Relaxed point defects in Ba6SrZrB6O18 (R-3)

Each is one defect in a periodic cell, named by the atoms that it adds and removes. Nearby atoms may have rearranged, and its site needn't be the most stable one. Unless it was free, the lattice is the bulk crystal's, which may come from another functional.

Ba in place of one O atom (B12Ba13O35Sr2Zr2, charge +4), loosely relaxed in r2SCAN:
64
Lattice="6.4908 -3.7474 6.4178 -6.4908 -3.7474 6.4178 0 -7.4949 -6.4178" pbc="T T T"
O -0.372 -5.814 -2.859
O -1.148 -8.665 -2.812
O 1.81 -7.912 -2.725
Zr 0.013 -7.437 -1.582
Sr 5.487 -10.571 -0.65
O 0.478 -9.182 -0.549
O -1.645 -7.024 -0.464
O 1.227 -6.123 -0.436
Ba -0.795 -4.187 -0.256
Ba -2.507 -9.75 -0.243
Ba 3.03 -8.216 -0.046
B 0.515 -9.644 0.788
B -2.056 -6.845 0.897
B 1.535 -5.701 0.909
Ba 1.051 -0.93 0.93
O 1.613 -10.339 1.233
O 1.503 -4.363 1.229
O -5.97 -9.668 1.322
O -3.208 -7.455 1.314
O 4.768 -11.716 1.393
O -0.568 -9.372 1.575
O 4.92 -8.592 1.716
O -1.309 -6.016 1.681
O 1.918 -6.683 1.775
O -3.06 -11.566 1.941
O -1.684 -2.813 1.959
B 5.995 -9.297 2.179
B -1.56 -1.501 2.3
Ba -0.39 -11.557 2.884
Ba -3.23 -4.871 3.049
B -3.47 -12 3.145
Ba 4.112 -6.191 3.088
Sr 0.032 -7.535 3.207
Ba 3.3 -10.222 3.438
Ba -4.059 -8.853 3.404
Ba 0.523 -3.54 3.629
B 3.862 -3.094 3.626
O -2.669 -12.926 3.886
B 1.577 -13.6 4.204
B -5.951 -5.768 4.292
O 1.791 -12.288 4.518
O 3.248 -3.88 4.518
O -1.883 -8.218 4.69
O 1.325 -9.072 4.759
O -4.88 -6.479 4.764
O 0.635 -5.732 4.859
O -1.511 -10.558 5.148
O 3.243 -7.668 5.123
O 5.985 -5.392 5.112
O -4.846 -3.366 5.135
O -1.507 -4.708 5.232
B -1.493 -9.244 5.516
B 2.09 -8.263 5.549
B -0.424 -5.44 5.669
Ba -2.92 -6.777 6.545
Ba 0.801 -10.892 6.685
Ba 2.544 -5.378 6.715
O -1.165 -8.888 6.864
O 1.711 -8.103 6.92
O -0.362 -5.89 7.004
Zr 0.067 -7.655 8.053
O -1.773 -7.251 9.076
O 0.444 -9.277 9.318
O 1.235 -6.438 9.29

Ba in place of one O atom (B12Ba13O35Sr2Zr2, charge -1, atomic moments summing to 0.6 μB), loosely relaxed in r2SCAN:
64
Lattice="6.4908 -3.7474 6.4178 -6.4908 -3.7474 6.4178 0 -7.4949 -6.4178" pbc="T T T"
B 0.145 -5.793 -4.355
O 1.683 -7.879 -2.772
O -1.396 -8.641 -2.707
Zr -0.098 -7.077 -1.833
O 0.381 -9.009 -0.505
O -1.807 -6.911 -0.52
O 1.365 -6.074 -0.51
Ba 3.159 -8.467 -0.342
Ba -2.689 -9.669 -0.201
Ba -0.472 -3.938 0.173
B 0.384 -9.562 0.758
B -2.099 -6.764 0.826
B 1.69 -5.926 0.827
O 1.413 -10.413 1.156
O 5.561 -9.054 1.236
O -5.184 -9.741 1.329
O -3.275 -7.298 1.328
O 4.485 -11.899 1.443
O 1.753 -4.648 1.376
O -0.676 -9.321 1.624
O 1.988 -7.015 1.621
O 1.235 -1.503 1.574
O -1.258 -6.043 1.652
O -3.132 -11.623 1.924
O -1.85 -2.917 2.188
B -4.414 -11.943 2.334
B -1.726 -1.57 2.42
Ba -0.645 -11.626 2.857
Ba -3.264 -4.991 3.041
Sr 0.029 -7.537 3.154
Ba 3.109 -10.489 3.341
Ba 4.997 -7.973 3.352
Ba 3.156 -5.471 3.388
Ba -3.79 -9.001 3.459
Ba 0.509 -3.027 3.763
B 1.562 -13.61 4.06
B -6.031 -5.902 4.147
B 4.369 -2.896 4.064
O 1.686 -12.312 4.495
O 3.136 -3.243 4.578
O 1.446 -8.964 4.732
O -4.945 -6.517 4.695
O 0.663 -5.576 4.734
O -1.248 -13.387 4.76
O -1.815 -7.821 4.787
O 5.775 -5.665 4.822
O -4.618 -3.443 4.827
O -1.656 -10.219 5.001
O -1.493 -4.595 5.205
O 3.255 -7.48 5.366
B -1.579 -8.957 5.52
B 2.122 -8.198 5.64
B -0.44 -5.386 5.56
Sr 6.364 -3.732 6.367
Ba 0.718 -10.939 6.603
Ba -3.206 -6.355 6.71
O -1.309 -8.808 6.897
O -0.395 -5.943 6.858
Ba 2.385 -5.376 6.853
O 1.614 -8.132 6.957
Zr -0.084 -7.663 8.071
O 1.174 -6.326 9.137
O 0.468 -9.325 9.186
O -1.773 -7.084 9.182

Ba in place of one Zr atom (B12Ba13O36Sr2Zr, charge -1, atomic moments summing to 0.9 μB), loosely relaxed in r2SCAN:
64
Lattice="6.4908 -3.7474 6.4178 -6.4908 -3.7474 6.4178 0 -7.4949 -6.4178" pbc="T T T"
Sr -0.002 -7.494 -6.356
O -1.557 -8.913 -2.704
O 1.999 -8.135 -2.703
O -0.45 -5.442 -2.701
Ba 0.003 -7.495 -1.019
O 0.803 -9.932 -0.472
O -2.509 -6.976 -0.468
O 1.704 -5.573 -0.469
Ba -2.656 -9.785 -0.29
Ba 3.323 -8.648 -0.3
Ba -0.665 -4.042 -0.301
B 0.577 -9.931 0.882
B -2.402 -6.778 0.886
B 1.82 -5.771 0.885
O -0.555 -9.326 1.4
O 1.861 -7.055 1.398
O -1.31 -6.098 1.399
O 4.545 -11.713 1.546
O -5.928 -9.324 1.55
O 1.38 -1.446 1.544
O 1.487 -10.565 1.688
O -3.404 -7.247 1.695
O 1.914 -4.67 1.695
O -3.174 -11.321 1.81
O 4.898 -8.329 1.813
O -1.732 -2.831 1.806
B -4.269 -11.954 2.359
B 5.995 -8.96 2.362
B -1.732 -1.568 2.358
Ba -0.701 -11.65 2.976
Ba 3.955 -6.013 2.961
Ba -3.262 -4.819 2.962
Sr -0.004 -7.496 3.071
Ba 3.345 -10.204 3.486
Ba -4.009 -9.039 3.487
Ba 0.672 -3.23 3.491
B 1.551 -13.535 4.068
B -6.005 -5.817 4.065
B 4.457 -3.129 4.065
O 1.615 -12.261 4.543
O -4.932 -6.51 4.536
O 3.322 -3.713 4.539
O 1.343 -8.876 4.672
O -1.872 -7.969 4.668
O 0.525 -5.636 4.669
O -1.236 -13.563 4.835
O 5.878 -5.534 4.836
O -4.637 -3.388 4.837
O -1.632 -10.328 5.098
O 3.266 -7.487 5.092
O -1.639 -4.668 5.098
B -1.578 -9.019 5.49
B 2.107 -8.093 5.49
B -0.532 -5.368 5.491
Ba 0.78 -10.783 6.609
Ba -3.237 -6.532 6.604
Ba 2.456 -5.171 6.601
O -1.246 -8.734 6.841
O 1.694 -7.952 6.841
O -0.449 -5.796 6.841
Zr -0.002 -7.497 7.972
O 0.435 -9.183 9.121
O -1.681 -7.026 9.121
O 1.245 -6.274 9.123

Sr in place of one O atom (B12Ba12O35Sr3Zr2, charge +4), relaxed in r2SCAN:
64
Lattice="6.4908 -3.7474 6.4178 -6.4908 -3.7474 6.4178 0 -7.4949 -6.4178" pbc="T T T"
B -1.416 -8.41 -3.97
B 2.023 -8.19 -3.98
O -1 -8.057 -2.724
O 1.739 -7.976 -2.589
Sr -1.059 -4.647 -2.132
Zr 0.258 -7.563 -1.178
O 0.917 -5.561 -0.933
O -1.624 -6.869 -0.573
O 0.366 -9.426 -0.419
Ba 3.328 -8.86 -0.275
Ba -2.489 -9.714 -0.214
B 1.456 -5.797 0.374
Ba -0.336 -3.435 0.592
O 1.465 -7.14 0.693
B -2.022 -6.617 0.772
B 0.464 -9.823 0.956
O 1.842 -4.779 1.173
O 1.552 -10.551 1.309
O -3.13 -7.268 1.259
O 4.939 -11.058 1.52
O -1.249 -5.757 1.518
O -6.135 -9.567 1.714
O 1.219 -1.561 1.714
B 5.522 -9.744 1.79
O -0.575 -9.471 1.757
O -3.375 -11.34 1.877
O 4.627 -8.742 2.078
O -1.897 -2.124 2.121
Ba 3.655 -5.883 2.74
Ba -0.79 -11.777 3.032
Ba -3.281 -4.864 2.964
Sr -0.099 -7.465 3.154
Ba -3.775 -9.004 3.342
Ba 2.849 -10.434 3.553
Ba 0.72 -3.298 3.764
B -6.052 -5.95 4.029
B 1.633 -13.548 4.07
B 4.438 -3.235 4.06
O 3.228 -3.738 4.484
O -4.944 -6.479 4.616
O 1.522 -12.311 4.652
O 5.715 -5.927 4.715
O 0.716 -5.705 4.734
O 1.2 -8.951 4.767
O -1.9 -7.986 4.76
O -4.348 -3.354 4.793
O -1.22 -13.773 4.885
O 3.275 -7.752 5.022
O -1.412 -4.617 5.072
O -1.8 -10.372 5.205
B 2.067 -8.207 5.524
B -0.379 -5.402 5.516
B -1.634 -9.06 5.578
Sr -6.156 -3.847 6.208
Ba -3.096 -6.346 6.623
Ba 2.611 -5.331 6.661
Ba 0.655 -10.85 6.756
O -1.247 -8.783 6.914
O 1.752 -7.984 6.878
O -0.378 -5.85 6.854
Zr 0.03 -7.526 7.989
O 0.455 -9.259 9.125
O -1.707 -7.108 9.12
O 1.248 -6.273 9.158

Sr in place of one O atom (B12Ba12O35Sr3Zr2, charge -4, atomic moments summing to 1.5 μB), loosely relaxed in r2SCAN:
64
Lattice="6.4908 -3.7474 6.4178 -6.4908 -3.7474 6.4178 0 -7.4949 -6.4178" pbc="T T T"
B -0.049 -5.934 -4.196
O -1.542 -8.762 -2.702
O 1.832 -7.902 -2.735
Zr -0.154 -7.028 -1.913
O -2.004 -7.039 -0.564
O 0.409 -9.016 -0.508
O 1.497 -6.057 -0.461
Ba 3.172 -8.394 -0.254
Ba -2.728 -9.661 -0.183
Sr 6.336 -11.261 0.041
Ba -0.395 -4.042 0.087
B 0.407 -9.577 0.746
B -2.183 -6.828 0.783
B 1.748 -5.906 0.883
O 1.436 -10.424 1.154
O 4.395 -12.031 1.427
O -5.363 -9.692 1.372
O 5.329 -9.112 1.435
O -3.314 -7.346 1.395
O 1.793 -4.626 1.444
O -1.278 -6.104 1.544
O -0.646 -9.336 1.617
O 1.313 -1.491 1.595
O 1.959 -6.994 1.713
O -3.112 -11.519 1.859
O -1.773 -3.033 2.136
B -4.347 -11.91 2.352
B -1.789 -1.69 2.414
Ba -0.624 -11.649 2.85
Sr 0.036 -7.513 3.123
Ba -3.214 -5.041 3.052
Ba 3.174 -10.506 3.348
Sr 5.009 -7.862 3.371
Ba 3.318 -5.434 3.394
Ba -3.922 -8.999 3.458
Ba 0.544 -2.962 3.739
B 1.55 -13.607 4.092
B -5.939 -5.96 4.144
B 4.368 -2.814 4.107
O 1.651 -12.313 4.551
O -1.903 -7.72 4.616
O 1.396 -9.012 4.713
O 5.813 -5.734 4.749
O 0.57 -5.545 4.72
O 3.157 -3.201 4.652
O -1.229 -13.349 4.848
O -4.882 -6.494 4.829
O -1.649 -10.115 4.908
O -4.652 -3.447 4.864
O 3.244 -7.536 5.175
O -1.538 -4.495 5.185
B -1.541 -8.827 5.354
B 2.149 -8.278 5.597
B -0.49 -5.283 5.585
O -1.106 -8.581 6.645
Ba 0.623 -10.96 6.719
Ba -3.129 -6.333 6.755
Ba 2.3 -5.479 6.811
O 1.793 -8.228 6.945
O -0.441 -5.739 6.905
Zr -0.052 -7.698 8.112
O 0.708 -9.406 9.206
O -1.818 -6.898 9.203
O 1.222 -6.311 9.155

Sr in place of one O atom (B12Ba12O35Sr3Zr2, charge +1, atomic moments summing to 0.5 μB), loosely relaxed in r2SCAN:
64
Lattice="6.4908 -3.7474 6.4178 -6.4908 -3.7474 6.4178 0 -7.4949 -6.4178" pbc="T T T"
O 1.427 -7.952 -2.949
O -1.507 -8.853 -2.706
O -0.769 -5.841 -2.719
Zr -0.112 -7.594 -1.688
O 1.082 -6.264 -0.551
O 0.441 -9.265 -0.517
O -1.883 -7.172 -0.461
Ba -1.153 -4.572 -0.444
Ba 3.103 -8.387 -0.27
Ba -2.587 -9.84 -0.08
Sr 0.514 -2.25 0.531
B 1.454 -5.82 0.746
B 0.523 -9.704 0.819
B -2.177 -6.985 0.912
O 1.418 -4.474 1.036
O 1.63 -10.427 1.196
O 4.933 -11.832 1.438
O -3.304 -7.538 1.441
O 1.889 -6.775 1.617
O -1.357 -6.149 1.628
O -0.504 -9.394 1.662
O -5.911 -9.071 1.806
O 4.762 -8.457 1.821
O -1.5 -2.924 1.885
B -4.339 -11.965 2.238
O -3.064 -11.394 2.164
B -1.55 -1.622 2.344
B 5.854 -9.023 2.425
Ba 4.025 -5.976 2.855
Ba -0.598 -11.593 3.078
Ba -3.139 -4.957 3.134
Sr 0.063 -7.476 3.164
Ba 3.165 -10.365 3.365
Ba -3.953 -9.037 3.591
Ba 0.762 -3.341 3.633
B 4.374 -3.068 4.021
B 1.681 -13.577 4.139
B -5.983 -5.865 4.135
O 3.26 -3.774 4.364
O 1.572 -12.342 4.727
O 1.287 -9.036 4.715
O -4.916 -6.528 4.69
O -1.533 -13.388 4.843
O -1.859 -7.825 4.774
O 0.692 -5.648 4.781
O 3.124 -7.517 4.888
O 5.85 -5.636 4.863
O -4.581 -3.452 4.894
O -1.717 -10.193 5.227
O -1.434 -4.615 5.246
B 2.055 -8.165 5.436
B -1.547 -8.884 5.582
B -0.335 -5.342 5.623
Sr -0.014 -14.26 6.421
Ba 2.724 -5.265 6.559
Ba 0.751 -10.694 6.757
O 1.81 -8.007 6.831
O -1.113 -8.594 6.909
Ba -2.867 -6.329 6.853
O -0.217 -5.744 6.974
Zr 0.211 -7.46 8.087
O 0.561 -9.191 9.207
O -1.501 -7.019 9.183
O 1.526 -6.226 9.161

Sr in place of one O atom (B12Ba12O35Sr3Zr2, charge -1, atomic moments summing to 0.6 μB), loosely relaxed in r2SCAN:
64
Lattice="6.4908 -3.7474 6.4178 -6.4908 -3.7474 6.4178 0 -7.4949 -6.4178" pbc="T T T"
B -0.06 -5.807 -4.206
O 1.699 -7.895 -2.781
O -1.432 -8.658 -2.709
Zr -0.115 -7.048 -1.86
O 0.381 -9.033 -0.507
O -1.849 -6.908 -0.537
O 1.408 -6.119 -0.482
Ba 3.146 -8.48 -0.305
Ba -2.642 -9.628 -0.232
Ba -0.359 -3.966 0.225
B 0.393 -9.585 0.755
B -2.135 -6.759 0.809
B 1.739 -5.964 0.844
O 1.417 -10.445 1.151
O -3.301 -7.303 1.323
O 4.49 -11.891 1.431
O -5.416 -9.694 1.389
O 1.839 -4.674 1.374
O 5.352 -8.857 1.507
O -0.658 -9.333 1.627
O -1.284 -6.042 1.633
O 1.267 -1.523 1.563
O 2.007 -7.044 1.667
O -3.151 -11.547 1.882
O -1.842 -2.914 2.149
B -4.406 -11.93 2.321
B -1.735 -1.571 2.41
Ba -0.638 -11.626 2.864
Ba -3.271 -4.963 3.02
Sr 0.005 -7.526 3.145
Ba 3.145 -10.439 3.302
Ba 3.273 -5.473 3.308
Ba -3.854 -9.005 3.432
Sr 5.044 -7.948 3.6
Ba 0.538 -3.001 3.756
B 1.585 -13.585 4.05
B -6.02 -5.913 4.132
B 4.423 -2.894 4.1
O 1.699 -12.281 4.462
O 3.195 -3.287 4.592
O 1.362 -9.022 4.71
O -4.908 -6.456 4.693
O 0.692 -5.561 4.701
O -1.213 -13.387 4.83
O -1.835 -7.837 4.793
O 5.763 -5.761 4.804
O -4.606 -3.404 4.843
O -1.683 -10.231 5.042
O 3.208 -7.547 5.208
O -1.467 -4.59 5.172
B -1.604 -8.962 5.541
B -0.406 -5.37 5.528
B 2.076 -8.24 5.568
Sr 6.403 -3.778 6.399
Ba 0.661 -11.002 6.636
Ba -3.164 -6.318 6.694
O -0.361 -5.929 6.828
Ba 2.425 -5.389 6.809
O -1.327 -8.788 6.924
O 1.628 -8.119 6.903
Zr -0.043 -7.633 8.046
O 1.219 -6.331 9.12
O 0.453 -9.306 9.181
O -1.705 -7.026 9.202

Sr in place of one Zr atom (B12Ba12O36Sr3Zr, charge -2), loosely relaxed in r2SCAN:
64
Lattice="6.4908 -3.7474 6.4178 -6.4908 -3.7474 6.4178 0 -7.4949 -6.4178" pbc="T T T"
Sr -0.001 -7.491 -6.343
O -1.581 -8.975 -2.727
O 2.073 -8.12 -2.73
O -0.496 -5.384 -2.728
Sr 0.007 -7.492 -1.603
O 0.494 -9.604 -0.484
O -2.077 -6.867 -0.479
O 1.579 -6.007 -0.484
Ba -2.513 -9.706 -0.268
Ba 3.161 -8.56 -0.273
Ba -0.655 -4.216 -0.275
B 0.493 -9.81 0.879
B -2.258 -6.763 0.884
B 1.759 -5.905 0.879
O 1.54 -10.476 1.483
O -3.36 -7.336 1.486
O 1.816 -4.665 1.481
O 4.552 -11.679 1.572
O -0.591 -9.391 1.636
O -5.902 -9.341 1.571
O 1.937 -7.055 1.636
O -1.35 -6.033 1.637
O 1.347 -1.458 1.569
O -3.135 -11.397 1.724
O 4.946 -8.257 1.723
O -1.817 -2.826 1.726
B -4.238 -11.971 2.325
B 5.993 -8.923 2.327
B -1.76 -1.586 2.328
Ba -0.687 -11.664 2.987
Ba 3.95 -6.007 2.983
Ba -3.268 -4.816 2.983
Sr -0.001 -7.492 3.133
Ba 3.321 -10.161 3.477
Ba -3.984 -9.031 3.478
Ba 0.658 -3.275 3.474
B 1.596 -13.498 4.101
B -6.003 -5.875 4.098
B 4.402 -3.103 4.1
O 1.653 -12.202 4.526
O -4.908 -6.571 4.524
O 3.251 -3.703 4.525
O 1.319 -8.938 4.729
O -1.91 -7.914 4.73
O 0.59 -5.627 4.732
O -1.32 -13.541 4.895
O 5.898 -5.61 4.892
O -4.584 -3.323 4.896
O -1.656 -10.278 5.099
O 3.239 -7.534 5.1
O -1.585 -4.667 5.101
B -1.599 -8.982 5.524
B 2.088 -8.135 5.523
B -0.491 -5.363 5.526
Ba 0.684 -10.819 6.636
Ba -3.225 -6.426 6.642
Ba 2.534 -5.235 6.637
O -1.253 -8.711 6.877
O 1.681 -7.97 6.876
O -0.429 -5.799 6.878
Zr 0 -7.494 8.022
O 0.426 -9.187 9.163
O -1.681 -7.016 9.166
O 1.252 -6.274 9.165

Sr in place of one Zr atom (B12Ba12O36Sr3Zr, charge -1, atomic moments summing to 0.9 μB), loosely relaxed in r2SCAN:
64
Lattice="6.4908 -3.7474 6.4178 -6.4908 -3.7474 6.4178 0 -7.4949 -6.4178" pbc="T T T"
Sr 0 -7.493 -6.362
O -1.578 -8.982 -2.736
O 2.073 -8.114 -2.736
O -0.501 -5.38 -2.732
Sr -0.01 -7.493 -1.604
O 0.501 -9.605 -0.48
O -2.079 -6.87 -0.475
O 1.576 -6.003 -0.473
Ba -2.526 -9.696 -0.274
Ba 3.189 -8.577 -0.271
Ba -0.654 -4.206 -0.276
B 0.497 -9.8 0.882
B -2.254 -6.769 0.885
B 1.752 -5.905 0.887
O 1.554 -10.459 1.471
O -3.355 -7.345 1.478
O 1.798 -4.663 1.477
O 4.558 -11.684 1.569
O -0.583 -9.382 1.635
O -5.91 -9.349 1.571
O 1.929 -7.05 1.638
O -1.348 -6.043 1.637
O 1.346 -1.449 1.567
O -3.141 -11.387 1.729
O 4.933 -8.275 1.735
O -1.801 -2.827 1.731
B -4.242 -11.964 2.321
B 5.99 -8.932 2.324
B -1.754 -1.585 2.322
Ba -0.694 -11.668 2.997
Ba 3.966 -5.999 2.986
Ba -3.28 -4.811 2.997
Sr -0.004 -7.497 3.156
Ba 3.317 -10.155 3.485
Ba -3.955 -9.025 3.475
Ba 0.652 -3.283 3.477
B 1.601 -13.496 4.094
B -6 -5.879 4.096
B 4.399 -3.104 4.096
O 1.661 -12.2 4.522
O -4.906 -6.578 4.521
O 3.247 -3.701 4.525
O 1.319 -8.936 4.734
O -1.913 -7.914 4.731
O 0.587 -5.624 4.731
O -1.32 -13.545 4.892
O 5.902 -5.614 4.894
O -4.582 -3.323 4.89
O -1.664 -10.281 5.102
O 3.243 -7.536 5.1
O -1.587 -4.66 5.106
B -1.605 -8.984 5.527
B 2.091 -8.133 5.528
B -0.493 -5.359 5.528
Ba 0.683 -10.809 6.636
Ba -3.217 -6.432 6.63
Ba 2.522 -5.24 6.633
O -1.257 -8.718 6.879
O 1.687 -7.967 6.879
O -0.433 -5.794 6.879
Zr -0.002 -7.496 8.019
O 0.43 -9.191 9.163
O -1.689 -7.019 9.163
O 1.253 -6.269 9.161

Zr in place of one O atom (B12Ba12O35Sr2Zr3, charge -2), loosely relaxed in r2SCAN:
64
Lattice="6.4908 -3.7474 6.4178 -6.4908 -3.7474 6.4178 0 -7.4949 -6.4178" pbc="T T T"
B -0.255 -5.799 -4.251
O 1.607 -7.828 -2.812
O -1.45 -8.572 -2.744
Zr -0.219 -6.988 -1.82
O 0.345 -9.147 -0.522
O -1.8 -7.022 -0.386
O 1.347 -6.226 -0.447
Ba 3.091 -8.549 -0.338
Ba -2.558 -9.618 -0.206
Ba -0.357 -4.066 0.32
B 0.429 -9.635 0.763
B -2.165 -6.805 0.923
B 1.741 -6.036 0.859
O 1.49 -10.458 1.126
O -5.738 -9.823 1.293
O 1.92 -4.742 1.34
O 4.593 -11.765 1.374
O -3.364 -7.322 1.383
O 1.301 -1.539 1.554
O -0.571 -9.352 1.68
O 5.146 -8.7 1.691
O 2.007 -7.112 1.682
O -1.35 -6.07 1.762
O -3.205 -11.438 1.88
O -1.863 -2.804 2.091
B -4.444 -11.874 2.31
B -1.713 -1.462 2.355
Ba -0.685 -11.609 2.951
Ba 3.731 -5.621 2.973
Ba -3.324 -4.876 3.062
Sr 0.026 -7.5 3.219
Ba 3.042 -10.362 3.327
Ba -4.043 -8.875 3.489
Zr 5.214 -8.157 3.709
Ba 0.562 -3.035 3.688
B -6.094 -6.358 3.923
B 1.63 -13.433 4.068
B 4.416 -2.943 4.064
O 3.214 -3.469 4.484
O 1.618 -12.158 4.564
O -4.873 -6.428 4.699
O 0.666 -5.535 4.684
O 1.289 -9.02 4.799
O -1.87 -7.899 4.791
O 5.671 -6.164 4.77
O -4.494 -3.258 4.825
O -1.26 -13.484 4.891
O 3.345 -7.787 5.088
O -1.726 -10.274 5.187
O -1.48 -4.544 5.154
B -0.399 -5.298 5.532
B -1.613 -8.974 5.596
B 2.144 -8.28 5.559
Sr -6.432 -4.062 6.134
Ba 2.565 -5.331 6.621
Ba -3.127 -6.317 6.673
Ba 0.578 -10.955 6.796
O -0.324 -5.788 6.846
O 1.761 -7.99 6.893
O -1.268 -8.714 6.954
Zr 0.071 -7.511 8.058
O -1.678 -6.87 9.137
O 1.303 -6.132 9.12
O 0.419 -9.001 9.299

Zr in place of one O atom (B12Ba12O35Sr2Zr3, charge -4), loosely relaxed in r2SCAN:
64
Lattice="6.4908 -3.7474 6.4178 -6.4908 -3.7474 6.4178 0 -7.4949 -6.4178" pbc="T T T"
Zr 0.559 -7.942 -4.226
B -0.414 -5.537 -3.789
O -1.253 -8.856 -2.869
O 2.076 -7.738 -2.49
O 0.084 -5.181 -2.476
Zr 0.026 -7.265 -1.726
O -1.872 -6.98 -0.613
O 0.382 -9.142 -0.519
Ba -2.579 -9.74 -0.338
O 1.421 -6.139 -0.338
Ba 3.129 -8.479 -0.175
Ba -0.55 -4.094 -0.033
B -2.18 -6.862 0.743
B 0.397 -9.597 0.792
B 1.681 -5.98 1.004
O -3.366 -7.409 1.199
O 4.736 -11.782 1.3
O 1.444 -10.372 1.255
O 1.794 -4.723 1.549
O -5.886 -9.585 1.567
O -0.694 -9.315 1.595
O -1.348 -6.18 1.601
O 1.91 -7.096 1.794
O -2.178 -2.903 1.841
O -3.156 -11.501 1.886
O 4.968 -8.517 2.098
B -1.43 -1.739 2.102
Ba -0.685 -11.61 2.878
Ba -3.282 -4.931 2.924
B -3.728 -12.43 2.955
Ba 3.926 -5.999 3.064
Sr 0.008 -7.585 3.218
Ba 3.402 -10.358 3.329
Ba -3.817 -8.965 3.432
Ba 0.723 -3.299 3.68
B 3.961 -2.558 3.844
B 1.604 -13.517 4.015
B -5.937 -6.029 4.005
O 1.712 -12.246 4.502
O -4.788 -6.555 4.497
O 3.28 -3.603 4.646
O -1.517 -13.108 4.732
O 1.401 -9.074 4.722
O 5.906 -5.86 4.738
O 0.527 -5.743 4.754
O -4.626 -3.377 4.781
O -1.887 -7.79 4.856
O -1.646 -10.168 5.043
O -1.582 -4.63 5.129
O 3.23 -7.558 5.172
B 2.092 -8.221 5.545
B -0.542 -5.416 5.547
B -1.621 -8.918 5.578
Sr 5.997 -3.698 5.73
Ba 0.541 -10.977 6.682
Ba 2.529 -5.31 6.693
Ba -3.395 -6.288 6.846
O 1.587 -8.028 6.853
O -0.488 -5.815 6.897
O -1.344 -8.796 6.957
Zr -0.091 -7.526 8.047
O 0.503 -9.29 9.088
O 1.2 -6.232 9.103
O -1.658 -7.03 9.188

Zr in place of one O atom (B12Ba12O35Sr2Zr3, charge +3, atomic moments summing to 0.7 μB), loosely relaxed in r2SCAN:
64
Lattice="6.4908 -3.7474 6.4178 -6.4908 -3.7474 6.4178 0 -7.4949 -6.4178" pbc="T T T"
B -0.3 -5.579 -3.918
O 1.653 -7.928 -2.795
O -1.351 -8.495 -2.677
Zr 0.059 -7.314 -1.679
O -1.71 -6.312 -0.841
O 1.359 -6.203 -0.559
O 0.228 -8.938 -0.428
Ba -2.613 -9.704 -0.287
Ba 3.184 -8.576 -0.24
Sr -6.456 -11.219 -0.018
Ba -0.164 -3.698 0.47
B -2.059 -6.521 0.596
B 0.316 -9.589 0.831
B 1.737 -6.014 0.778
O -3.171 -7.23 0.894
O 1.374 -10.436 1.042
O 1.958 -4.735 1.243
O 4.623 -11.773 1.449
O -1.22 -5.934 1.485
O -5.833 -9.52 1.588
O 1.959 -7.101 1.58
O 1.239 -1.595 1.573
O -0.702 -9.383 1.713
O -3.29 -11.433 1.813
O 5.099 -8.439 2.242
B -4.451 -11.968 2.284
O -1.795 -2.795 2.252
B -1.644 -1.455 2.438
Ba -0.761 -11.71 2.919
Ba 3.693 -5.662 2.88
Ba -3.26 -4.9 2.971
Sr 0.02 -7.46 3.145
Ba 2.825 -10.607 3.198
Ba -3.723 -9.018 3.363
Ba 0.639 -3.177 3.844
B -6.005 -6.216 3.917
B 1.578 -13.6 4.084
B 4.412 -3.023 4.129
Zr 4.866 -8.378 4.273
O -4.874 -6.674 4.488
O 5.707 -6.472 4.502
O 1.605 -12.332 4.616
O 3.233 -3.578 4.556
O 1.408 -8.999 4.689
O 0.678 -5.632 4.727
O -1.844 -7.881 4.757
O -4.582 -3.452 4.834
O -1.286 -13.502 4.936
O -1.757 -10.265 5.134
O -1.441 -4.57 5.163
O 3.247 -7.532 5.253
B -0.398 -5.374 5.545
B -1.62 -8.967 5.565
B 2.066 -8.223 5.576
Ba -3.12 -6.321 6.606
Ba 0.627 -10.849 6.664
Ba 2.52 -5.333 6.683
O -1.29 -8.731 6.925
O 1.646 -8.081 6.892
O -0.367 -5.873 6.865
Zr 0.006 -7.53 8.039
O 1.283 -6.255 9.132
O 0.448 -9.231 9.163
O -1.666 -6.965 9.206

Zr in place of one O atom (B12Ba12O35Sr2Zr3, charge +1, atomic moments summing to 0.5 μB), loosely relaxed in r2SCAN:
64
Lattice="6.4908 -3.7474 6.4178 -6.4908 -3.7474 6.4178 0 -7.4949 -6.4178" pbc="T T T"
Zr 0.142 -7.529 -3.977
O -1.241 -8.892 -2.756
O -0.453 -5.685 -2.754
O 1.885 -7.965 -2.687
Zr 0.043 -7.505 -1.339
O 0.518 -9.342 -0.492
O -1.815 -7.05 -0.517
O 1.336 -6.11 -0.5
Ba -2.504 -9.83 -0.216
Ba 3.247 -8.515 -0.228
Ba -0.72 -4.148 -0.197
B -2.15 -6.884 0.85
B 0.543 -9.701 0.879
B 1.628 -5.933 0.875
O -3.301 -7.464 1.321
O 1.623 -10.398 1.353
O -6.183 -9.367 1.439
O 1.717 -4.656 1.363
O 4.727 -11.805 1.498
O -0.552 -9.381 1.632
O 1.867 -7.048 1.625
O -1.331 -6.103 1.615
O -2.007 -2.931 1.926
O -2.874 -11.633 1.968
O 4.808 -8.147 2.002
B -4.15 -11.777 2.319
B 5.857 -8.886 2.37
B -1.701 -1.7 2.351
Ba -0.497 -11.601 3.019
Ba 3.804 -5.925 3.014
Ba -3.266 -4.99 2.99
Sr -0.009 -7.522 3.18
Ba 3.264 -10.145 3.504
Ba -3.873 -8.939 3.515
Ba 0.68 -3.413 3.536
B 1.75 -13.522 4.025
B -6.045 -6.004 4.017
B 4.321 -3.013 4.028
O 1.846 -12.248 4.508
O -4.979 -6.697 4.522
O 3.191 -3.593 4.531
O 1.303 -8.994 4.742
O -1.391 -13.406 4.78
O -1.937 -7.831 4.79
O 0.654 -5.703 4.774
O 5.826 -5.718 4.773
O -4.432 -3.379 4.793
O -1.722 -10.21 5.082
O 3.248 -7.628 5.124
O -1.493 -4.662 5.105
B 2.075 -8.183 5.547
B -1.628 -8.932 5.556
B -0.443 -5.413 5.554
Ba 0.669 -10.786 6.638
Ba -3.223 -6.381 6.717
Ba 2.546 -5.299 6.689
O -1.276 -8.714 6.902
O 1.66 -8.021 6.884
O -0.403 -5.829 6.9
Zr -0.005 -7.52 8.033
O 0.47 -9.274 9.112
O 1.277 -6.271 9.142
O -1.711 -7.069 9.155
Sr -0.016 -7.473 12.338
